Relaxed structures: amorphous Sc0.8Sn0.2O1.6 on 4H-SiC

The learned potential PET-MAD made the insulator by melting and quenching. DFT then relaxed each cell, the stacks only partly.

A periodic stack with two interfaces, and hydrogen caps where the channel is cut (C120H24O76Sc32Si120Sn8), relaxed in r2SCAN:
380
Lattice="9.2284 5.328 0 -9.2284 5.328 0 0 0 46.3943" pbc="T T T"
Si -3.112 5.325 0.039
Si -1.57 7.987 0.085
C -0.023 1.783 0.591
C 3.063 1.791 0.605
C -4.656 4.428 0.611
C -1.563 4.439 0.637
C 1.522 4.438 0.62
C 4.608 4.428 0.589
C 7.661 4.44 0.648
C -0.016 7.099 0.643
C 3.045 7.106 0.585
C 6.139 7.107 0.599
C 1.518 9.774 0.606
C -3.107 7.088 0.661
Si -3.077 1.782 2.484
Si -0.003 1.783 2.485
Si 3.074 1.786 2.485
Si -7.691 4.447 2.485
Si -4.625 4.44 2.494
Si -1.54 4.442 2.505
Si 1.537 4.445 2.493
Si 4.613 4.441 2.481
Si 7.684 4.449 2.513
Si -3.084 7.106 2.524
Si 0.003 7.106 2.507
Si 3.069 7.111 2.478
C -1.538 0.888 3.142
C 1.538 0.888 3.142
C -6.152 3.552 3.142
C -3.076 3.552 3.142
C 0 3.552 3.142
C 3.076 3.552 3.142
C 6.152 3.552 3.142
C -4.614 6.216 3.142
C -1.538 6.216 3.142
C 1.538 6.216 3.142
C 4.614 6.216 3.142
C 0 8.88 3.142
Si -1.538 0.888 5.036
Si 1.538 0.888 5.036
Si -6.152 3.552 5.036
Si -3.076 3.552 5.036
Si 0 3.552 5.036
Si 3.076 3.552 5.036
Si 6.152 3.552 5.036
Si -4.614 6.216 5.036
Si -1.538 6.216 5.036
Si 1.538 6.216 5.036
Si 4.614 6.216 5.036
Si 0 8.88 5.036
C -3.076 1.776 5.666
C 0 1.776 5.666
C 3.076 1.776 5.666
C -7.69 4.44 5.666
C -4.614 4.44 5.666
C -1.538 4.44 5.666
C 1.538 4.44 5.666
C 4.614 4.44 5.666
C 7.69 4.44 5.666
C -3.076 7.104 5.666
C 0 7.104 5.666
C 3.076 7.104 5.666
Si -3.076 1.776 7.554
Si 0 1.776 7.554
Si 3.076 1.776 7.554
Si -7.69 4.44 7.554
Si -4.614 4.44 7.554
Si -1.538 4.44 7.554
Si 1.538 4.44 7.554
Si 4.614 4.44 7.554
Si 7.69 4.44 7.554
Si -3.076 7.104 7.554
Si 0 7.104 7.554
Si 3.076 7.104 7.554
C 0 0 8.178
C -4.614 2.664 8.178
C -1.538 2.664 8.178
C 1.538 2.664 8.178
C 4.614 2.664 8.178
C -6.152 5.328 8.178
C -3.076 5.328 8.178
C 0 5.328 8.178
C 3.076 5.328 8.178
C 6.152 5.328 8.178
C -1.538 7.992 8.178
C 1.538 7.992 8.178
Si 0 0 10.071
Si -4.614 2.664 10.071
Si -1.538 2.664 10.071
Si 1.538 2.664 10.071
Si 4.614 2.664 10.071
Si -6.152 5.328 10.071
Si -3.076 5.328 10.071
Si 0 5.328 10.071
Si 3.076 5.328 10.071
Si 6.152 5.328 10.071
Si -1.538 7.992 10.071
Si 1.538 7.992 10.071
C -3.076 1.776 10.702
C 0 1.776 10.702
C 3.076 1.776 10.702
C -7.69 4.44 10.702
C -4.614 4.44 10.702
C -1.538 4.44 10.702
C 1.538 4.44 10.702
C 4.614 4.44 10.702
C 7.69 4.44 10.702
C -3.076 7.104 10.702
C 0 7.104 10.702
C 3.076 7.104 10.702
H -3.076 1.776 11.772
H 0 1.776 11.772
H 3.076 1.776 11.772
H -7.69 4.44 11.772
H -4.614 4.44 11.772
H -1.538 4.44 11.772
H 1.538 4.44 11.772
H 4.614 4.44 11.772
H 7.69 4.44 11.772
H -3.076 7.104 11.772
H 0 7.104 11.772
H 3.076 7.104 11.772
H -3.076 1.776 15.632
H 0 1.776 15.632
H 3.076 1.776 15.632
H -7.69 4.44 15.632
H -4.614 4.44 15.632
H -1.538 4.44 15.632
H 1.538 4.44 15.632
H 4.614 4.44 15.632
H 7.69 4.44 15.632
H -3.076 7.104 15.632
H 0 7.104 15.632
H 3.076 7.104 15.632
C -3.076 1.776 16.702
C 0 1.776 16.702
C 3.076 1.776 16.702
C -7.69 4.44 16.702
C -4.614 4.44 16.702
C -1.538 4.44 16.702
C 1.538 4.44 16.702
C 4.614 4.44 16.702
C 7.69 4.44 16.702
C -3.076 7.104 16.702
C 0 7.104 16.702
C 3.076 7.104 16.702
Si 0 0 17.333
Si -4.614 2.664 17.333
Si -1.538 2.664 17.333
Si 1.538 2.664 17.333
Si 4.614 2.664 17.333
Si -6.152 5.328 17.333
Si -3.076 5.328 17.333
Si 0 5.328 17.333
Si 3.076 5.328 17.333
Si 6.152 5.328 17.333
Si -1.538 7.992 17.333
Si 1.538 7.992 17.333
C 0 0 19.227
C -4.614 2.664 19.227
C -1.538 2.664 19.227
C 1.538 2.664 19.227
C 4.614 2.664 19.227
C -6.152 5.328 19.227
C -3.076 5.328 19.227
C 0 5.328 19.227
C 3.076 5.328 19.227
C 6.152 5.328 19.227
C -1.538 7.992 19.227
C 1.538 7.992 19.227
Si -3.076 1.776 19.85
Si 0 1.776 19.85
Si 3.076 1.776 19.85
Si -7.69 4.44 19.85
Si -4.614 4.44 19.85
Si -1.538 4.44 19.85
Si 1.538 4.44 19.85
Si 4.614 4.44 19.85
Si 7.69 4.44 19.85
Si -3.076 7.104 19.85
Si 0 7.104 19.85
Si 3.076 7.104 19.85
C -3.076 1.776 21.738
C 0 1.776 21.738
C 3.076 1.776 21.738
C -7.69 4.44 21.738
C -4.614 4.44 21.738
C -1.538 4.44 21.738
C 1.538 4.44 21.738
C 4.614 4.44 21.738
C 7.69 4.44 21.738
C -3.076 7.104 21.738
C 0 7.104 21.738
C 3.076 7.104 21.738
Si -1.538 0.888 22.369
Si 1.538 0.888 22.369
Si -6.152 3.552 22.369
Si -3.076 3.552 22.369
Si 0 3.552 22.369
Si 3.076 3.552 22.369
Si 6.152 3.552 22.369
Si -4.614 6.216 22.369
Si -1.538 6.216 22.369
Si 1.538 6.216 22.369
Si 4.614 6.216 22.369
Si 0 8.88 22.369
C -1.538 0.888 24.262
C 1.538 0.888 24.262
C -6.152 3.552 24.262
C -3.076 3.552 24.262
C 0 3.552 24.262
C 3.076 3.552 24.262
C 6.152 3.552 24.262
C -4.614 6.216 24.262
C -1.538 6.216 24.262
C 1.538 6.216 24.262
C 4.614 6.216 24.262
C 0 8.88 24.262
Si -3.071 1.78 24.899
Si 0.011 1.779 24.913
Si -7.687 4.443 24.906
Si -4.613 4.445 24.919
Si -1.533 4.446 24.905
Si 1.543 4.442 24.91
Si 4.62 4.441 24.896
Si 7.691 4.443 24.899
Si -6.147 7.105 24.905
Si -3.073 7.099 24.896
Si 0.002 7.103 24.896
Si 3.079 7.109 24.913
C -3.047 1.777 26.765
C 0.047 1.772 26.809
C -7.674 4.437 26.785
C -4.599 4.443 26.821
C -1.509 4.438 26.779
C 1.572 4.442 26.803
C 4.648 4.433 26.775
C -6.116 7.098 26.777
C -3.054 7.081 26.772
C 0.014 7.091 26.762
C 3.098 7.111 26.818
C -1.526 9.761 26.784
Si -4.565 2.677 27.439
Si -1.5 2.669 27.418
Si 1.602 2.677 27.45
Si -3.041 5.312 27.446
Si 3.13 5.326 27.396
Si 6.181 5.344 27.426
Si -4.571 7.982 27.404
Si -1.523 7.977 27.381
Si 1.53 8.003 27.421
Si 0.007 10.647 27.413
Si -6.141 5.336 27.469
Si 0.02 5.327 27.451
O -1.463 2.702 29.017
O 6.174 5.376 29.049
O -1.538 7.946 29.015
O -4.492 7.963 29.038
O -4.47 2.679 29.071
O 1.777 2.66 29.087
O -2.97 5.308 29.083
O 0.112 5.344 29.076
O 3.227 5.332 29.072
O -6.261 5.393 29.087
O 1.388 7.957 29.055
O 0.015 10.578 29.058
Sc -7.712 6.173 30.141
Sc 1.588 6.164 30.131
Sn 4.968 6.412 30.253
Sc -2.932 7.02 30.281
Sc -0.187 8.861 30.322
Sc 3.377 3.397 30.413
Sc -2.078 3.803 30.477
O 3.331 7.104 31.327
O 4.702 4.772 31.407
O 1.128 9.997 31.421
O -3.001 2.059 31.505
O 2.05 4.662 31.475
O -2.065 5.591 31.544
O 0.754 7.402 31.551
O -4.428 7.563 31.617
O -1.783 8.297 31.612
O 2.241 2.027 31.721
O -0.718 3.075 31.851
Sc 2.402 8.7 32.177
Sc -0.748 6.621 32.584
Sc 5.975 3.9 32.749
Sc 0.995 3.453 32.812
Sc 3.08 5.768 32.941
Sn -1.675 1.653 33.01
Sn -5.543 6.938 33.138
O -5.885 5.016 33.49
O 7.58 5.008 33.58
O 0.826 5.404 33.659
O 4.881 5.535 33.834
O 2.631 7.642 33.909
O 0.104 1.972 34.003
O 2.772 3.182 34.082
O -3.865 7.709 34.144
O -0.918 7.388 34.433
O -2.503 2.282 34.73
Sc 1.071 6.739 35.214
Sc -6.271 4.048 35.295
Sc -0.766 9.561 35.386
Sn 5.002 6.609 35.511
Sc -2.607 7.053 35.496
O 1.045 8.822 35.666
Sc -0.593 2.316 35.825
O 3.006 5.657 35.777
Sn 2.976 3.65 36.073
O -4.77 3.079 36.256
O 1.027 3.415 36.468
O -0.428 0.509 36.636
O -6.582 5.508 36.642
O -3.683 5.841 36.587
O -1.813 8.378 36.736
O 6 5.713 36.888
O 0.228 6.213 36.982
O -1.524 3.231 37.447
Sc -3.448 4.008 37.732
Sn -5.287 6.553 37.756
Sc 0.137 4.352 38.111
Sc -8.216 5.37 38.06
Sn -0.777 7.457 38.254
Sc 7.046 6.546 38.369
O 0.42 8.973 38.826
O -3.609 2.535 38.976
O -4.325 5.349 39.06
O -0.985 5.608 39.176
O -6.735 6.428 39.183
O -0.237 0.923 39.407
O 1.396 3.809 39.541
O -1.792 7.945 39.876
O 6.465 5.595 40.02
Sc -1.158 9.819 40.392
Sc 1.126 1.976 40.754
Sc 5.231 7.121 40.817
Sc -5.259 5.413 40.96
Sc 2.238 4.891 41.063
Sc -1.173 6.189 41.142
O -4.6 3.68 41.672
O 3.82 5.998 41.671
O -6.972 6.001 41.819
O 0.589 5.534 41.853
O -0.285 2.44 42.196
O 2.197 3.342 42.202
O -0.599 10.221 42.215
O -4.484 6.717 42.31
O -2.202 5.124 42.449
O -1.478 7.725 42.431
O 6.171 7.09 42.589
Sc -1.265 1.125 43.336
Sc -3.347 3.681 43.292
Sc 0.426 3.98 43.32
Sc 2.97 1.731 43.42
Sc 4.525 6.143 43.628
Sn -2.918 6.886 43.552
Sc -0.174 8.81 43.624
O 1.519 2.702 44.706
O -1.56 2.763 44.683
O 3.121 5.327 44.728
O 6.136 5.4 44.689
O -6.207 5.483 44.705
O -4.517 7.848 44.686
O 4.63 7.947 44.699
O 1.323 8.081 44.709
O -3.188 5.299 44.801
O -0.051 5.28 44.761
O 9.034 5.264 44.759
O -1.66 7.966 44.854
Si -1.557 2.701 46.32
Si 1.523 2.686 46.334
Si -0.021 5.346 46.349
Si 3.049 5.332 46.336
Si 6.142 5.34 46.32
Si -6.187 5.365 46.296
Si -4.614 7.986 46.327
Si 1.495 8.017 46.304
Si 4.585 7.999 46.339
Si 9.196 5.335 46.375

A periodic stack with two interfaces, and hydrogen caps where the channel is cut (C120H24O76Sc32Si120Sn8), relaxed in r2SCAN:
380
Lattice="9.2284 5.328 0 -9.2284 5.328 0 0 0 46.0604" pbc="T T T"
Si -4.611 2.671 0.017
Si -3.078 5.33 0.01
C -3.064 1.775 0.646
C 0.009 1.771 0.586
C 3.073 1.777 0.633
C -7.68 4.438 0.611
C -1.533 4.433 0.608
C 1.538 4.446 0.619
C 4.63 4.439 0.588
C -3.07 7.108 0.594
C 0.013 7.098 0.63
C 3.078 7.098 0.624
C -1.525 9.754 0.625
C -4.602 4.444 0.651
Si -3.073 1.779 2.506
Si 0.002 1.778 2.487
Si 3.075 1.782 2.498
Si -7.688 4.444 2.497
Si -4.612 4.447 2.512
Si -1.538 4.44 2.501
Si 1.539 4.446 2.496
Si 4.618 4.444 2.482
Si 7.69 4.441 2.498
Si -3.076 7.11 2.494
Si 0.004 7.106 2.506
Si 3.075 7.105 2.503
C -1.538 0.888 3.142
C 1.538 0.888 3.142
C -6.152 3.552 3.142
C -3.076 3.552 3.142
C 0 3.552 3.142
C 3.076 3.552 3.142
C 6.152 3.552 3.142
C -4.614 6.216 3.142
C -1.538 6.216 3.142
C 1.538 6.216 3.142
C 4.614 6.216 3.142
C 0 8.88 3.142
Si -1.538 0.888 5.036
Si 1.538 0.888 5.036
Si -6.152 3.552 5.036
Si -3.076 3.552 5.036
Si 0 3.552 5.036
Si 3.076 3.552 5.036
Si 6.152 3.552 5.036
Si -4.614 6.216 5.036
Si -1.538 6.216 5.036
Si 1.538 6.216 5.036
Si 4.614 6.216 5.036
Si 0 8.88 5.036
C -3.076 1.776 5.666
C 0 1.776 5.666
C 3.076 1.776 5.666
C -7.69 4.44 5.666
C -4.614 4.44 5.666
C -1.538 4.44 5.666
C 1.538 4.44 5.666
C 4.614 4.44 5.666
C 7.69 4.44 5.666
C -3.076 7.104 5.666
C 0 7.104 5.666
C 3.076 7.104 5.666
Si -3.076 1.776 7.554
Si 0 1.776 7.554
Si 3.076 1.776 7.554
Si -7.69 4.44 7.554
Si -4.614 4.44 7.554
Si -1.538 4.44 7.554
Si 1.538 4.44 7.554
Si 4.614 4.44 7.554
Si 7.69 4.44 7.554
Si -3.076 7.104 7.554
Si 0 7.104 7.554
Si 3.076 7.104 7.554
C 0 0 8.178
C -4.614 2.664 8.178
C -1.538 2.664 8.178
C 1.538 2.664 8.178
C 4.614 2.664 8.178
C -6.152 5.328 8.178
C -3.076 5.328 8.178
C 0 5.328 8.178
C 3.076 5.328 8.178
C 6.152 5.328 8.178
C -1.538 7.992 8.178
C 1.538 7.992 8.178
Si 0 0 10.071
Si -4.614 2.664 10.071
Si -1.538 2.664 10.071
Si 1.538 2.664 10.071
Si 4.614 2.664 10.071
Si -6.152 5.328 10.071
Si -3.076 5.328 10.071
Si 0 5.328 10.071
Si 3.076 5.328 10.071
Si 6.152 5.328 10.071
Si -1.538 7.992 10.071
Si 1.538 7.992 10.071
C -3.076 1.776 10.702
C 0 1.776 10.702
C 3.076 1.776 10.702
C -7.69 4.44 10.702
C -4.614 4.44 10.702
C -1.538 4.44 10.702
C 1.538 4.44 10.702
C 4.614 4.44 10.702
C 7.69 4.44 10.702
C -3.076 7.104 10.702
C 0 7.104 10.702
C 3.076 7.104 10.702
H -3.076 1.776 11.772
H 0 1.776 11.772
H 3.076 1.776 11.772
H -7.69 4.44 11.772
H -4.614 4.44 11.772
H -1.538 4.44 11.772
H 1.538 4.44 11.772
H 4.614 4.44 11.772
H 7.69 4.44 11.772
H -3.076 7.104 11.772
H 0 7.104 11.772
H 3.076 7.104 11.772
H -3.076 1.776 15.632
H 0 1.776 15.632
H 3.076 1.776 15.632
H -7.69 4.44 15.632
H -4.614 4.44 15.632
H -1.538 4.44 15.632
H 1.538 4.44 15.632
H 4.614 4.44 15.632
H 7.69 4.44 15.632
H -3.076 7.104 15.632
H 0 7.104 15.632
H 3.076 7.104 15.632
C -3.076 1.776 16.702
C 0 1.776 16.702
C 3.076 1.776 16.702
C -7.69 4.44 16.702
C -4.614 4.44 16.702
C -1.538 4.44 16.702
C 1.538 4.44 16.702
C 4.614 4.44 16.702
C 7.69 4.44 16.702
C -3.076 7.104 16.702
C 0 7.104 16.702
C 3.076 7.104 16.702
Si 0 0 17.333
Si -4.614 2.664 17.333
Si -1.538 2.664 17.333
Si 1.538 2.664 17.333
Si 4.614 2.664 17.333
Si -6.152 5.328 17.333
Si -3.076 5.328 17.333
Si 0 5.328 17.333
Si 3.076 5.328 17.333
Si 6.152 5.328 17.333
Si -1.538 7.992 17.333
Si 1.538 7.992 17.333
C 0 0 19.227
C -4.614 2.664 19.227
C -1.538 2.664 19.227
C 1.538 2.664 19.227
C 4.614 2.664 19.227
C -6.152 5.328 19.227
C -3.076 5.328 19.227
C 0 5.328 19.227
C 3.076 5.328 19.227
C 6.152 5.328 19.227
C -1.538 7.992 19.227
C 1.538 7.992 19.227
Si -3.076 1.776 19.85
Si 0 1.776 19.85
Si 3.076 1.776 19.85
Si -7.69 4.44 19.85
Si -4.614 4.44 19.85
Si -1.538 4.44 19.85
Si 1.538 4.44 19.85
Si 4.614 4.44 19.85
Si 7.69 4.44 19.85
Si -3.076 7.104 19.85
Si 0 7.104 19.85
Si 3.076 7.104 19.85
C -3.076 1.776 21.738
C 0 1.776 21.738
C 3.076 1.776 21.738
C -7.69 4.44 21.738
C -4.614 4.44 21.738
C -1.538 4.44 21.738
C 1.538 4.44 21.738
C 4.614 4.44 21.738
C 7.69 4.44 21.738
C -3.076 7.104 21.738
C 0 7.104 21.738
C 3.076 7.104 21.738
Si -1.538 0.888 22.369
Si 1.538 0.888 22.369
Si -6.152 3.552 22.369
Si -3.076 3.552 22.369
Si 0 3.552 22.369
Si 3.076 3.552 22.369
Si 6.152 3.552 22.369
Si -4.614 6.216 22.369
Si -1.538 6.216 22.369
Si 1.538 6.216 22.369
Si 4.614 6.216 22.369
Si 0 8.88 22.369
C -1.538 0.888 24.262
C 1.538 0.888 24.262
C -6.152 3.552 24.262
C -3.076 3.552 24.262
C 0 3.552 24.262
C 3.076 3.552 24.262
C 6.152 3.552 24.262
C -4.614 6.216 24.262
C -1.538 6.216 24.262
C 1.538 6.216 24.262
C 4.614 6.216 24.262
C 0 8.88 24.262
Si -3.078 1.779 24.9
Si 0.001 1.783 24.899
Si -7.686 4.438 24.908
Si -4.615 4.442 24.901
Si -1.538 4.448 24.911
Si 1.536 4.445 24.899
Si 4.61 4.44 24.914
Si 7.689 4.444 24.893
Si -6.15 7.103 24.913
Si -3.081 7.106 24.916
Si -0.004 7.112 24.916
Si 3.075 7.106 24.906
C 7.68 4.439 26.749
C 0 1.778 26.765
C -4.619 4.427 26.768
C -1.543 4.448 26.801
C 1.526 4.441 26.763
C 4.598 4.431 26.818
C -6.153 7.085 26.797
C -3.1 7.094 26.802
C -0.019 7.114 26.804
C 3.069 7.096 26.792
C 6.143 7.1 26.778
C 1.546 9.749 26.793
Si -4.62 2.674 27.427
Si -1.536 2.673 27.399
Si 1.531 2.677 27.437
Si -9.226 5.327 27.394
Si -3.095 5.328 27.449
Si 0 5.344 27.443
Si 3.039 5.327 27.431
Si 6.161 5.326 27.406
Si 1.524 7.985 27.441
Si 4.596 2.658 27.464
Si -6.151 5.317 27.452
Si -1.566 8.022 27.466
O -1.594 2.651 29.023
O 1.611 2.732 29.026
O -1.712 8.108 29.049
O -0.005 10.648 28.981
O 4.56 2.647 29.13
O -6.056 5.226 29.077
O -3.204 5.252 29.069
O 2.99 5.34 29.09
O 6.149 5.326 29.051
O 0.046 5.368 29.056
O 1.6 7.909 29.092
O 4.601 7.99 29.075
Sc -1.082 1.015 30.213
Sc 4.713 6.251 30.271
Sc 2.829 3.405 30.421
Sc -6.359 3.678 30.438
Sc -2.827 3.667 30.398
Sc -4.613 6.21 30.421
Sn 1.232 6.248 30.365
Sc -2.955 8.841 30.425
O -2.916 1.769 31.227
O 4.456 4.52 31.263
O 2.983 7.002 31.314
O -4.622 4.362 31.391
O -3.153 7.118 31.402
O -1.508 4.561 31.535
O 7.582 4.742 31.467
O -6.143 7.058 31.512
O 0.12 1.869 31.554
O -7.711 4.521 31.571
O 1.585 4.617 31.622
O -0.025 7.207 31.557
Sc -0.174 9.066 32.402
Sc -1.621 6.42 32.582
Sn -0.1 3.645 32.672
Sn -7.584 6.234 32.736
Sc 3.353 5.618 32.949
Sc 7.083 6.163 33.061
O -1.519 8.158 33.638
O -1.546 2.599 33.669
Sn -4.4 4.655 33.661
O 9.144 5.355 33.745
O 5.185 5.807 33.727
O -0.382 5.311 33.849
O 1.224 2.585 33.858
O -6.396 5.061 33.925
O -4.936 2.864 34.579
O 2.413 6.009 34.559
Sc -0.296 1.913 35.251
O 7.255 5.938 35.381
Sc 0.681 6.027 35.388
Sc -1.19 9.148 35.364
O 0.6 8.114 35.467
Sc 2.506 8.809 35.503
Sn 5.346 6.674 35.609
O -0.823 3.545 36.304
O 1.031 1.705 36.733
O -6.013 4.871 36.757
O 4.683 5.24 36.816
O -2.27 8.496 36.752
O -3.58 2.861 36.959
O 1.142 5.047 37.159
O 2.927 7.651 37.171
Sc -2.255 4.192 37.413
Sc 2.921 5.748 37.669
Sc 0.483 3.253 37.947
Sc -6.698 6.384 37.887
Sc -5.154 3.664 38.106
Sc 5.626 3.671 38.057
O -5.113 7.522 38.281
O -1.279 3.452 38.983
O -3.462 4.915 38.958
O 1.361 1.997 39.324
O 3.191 5.402 39.504
O -6.149 5.073 39.567
O -2.904 7.772 39.575
O 6.034 5.052 39.671
O -4.527 2.661 39.834
Sc -4.35 6.507 39.863
Sc -2.65 3.587 40.392
Sn 4.608 6.1 40.671
Sc 1.567 1.111 41.036
Sc -5.952 3.674 41.114
Sc -2.816 8.966 41.126
O -5.894 7.166 41.798
O -2.944 1.96 41.851
O -7.619 4.479 41.893
O -4.345 4.546 41.913
O 3.218 7.129 41.859
O 4.764 4.53 41.974
O 0.011 1.772 42.106
O -3.095 7.06 42.141
O -1.252 9.763 42.075
O -1.586 4.441 42.167
O 1.652 4.475 42.247
O 0.086 7.162 42.267
Sc 3.32 3.654 43.008
Sc 7.599 6.156 43.017
Sc 1.864 6.301 43.005
Sc 0.141 3.477 43.059
Sn -1.539 6.278 43.084
Sn 0.26 9.014 43.126
Sc -4.772 6.199 43.158
Sc -3.277 3.397 43.26
O -1.541 2.666 44.373
O 1.584 2.79 44.393
O -6.032 5.347 44.431
O -3.05 5.332 44.393
O -0.061 5.336 44.38
O 3.045 5.31 44.403
O 6.333 5.442 44.413
O -4.713 7.922 44.396
O -1.391 7.931 44.397
O 1.526 7.975 44.408
O -0.031 10.59 44.399
O -4.576 2.703 44.483
Si -1.541 2.654 46.035
Si 1.562 2.681 46.004
Si 4.6 2.668 46.019
Si -6.134 5.339 46.024
Si 0.004 5.335 46.042
Si 3.088 5.335 46.022
Si 6.178 5.353 45.992
Si -1.517 7.996 46.039
Si 0.007 10.648 46.036
Si 1.554 7.999 46.053
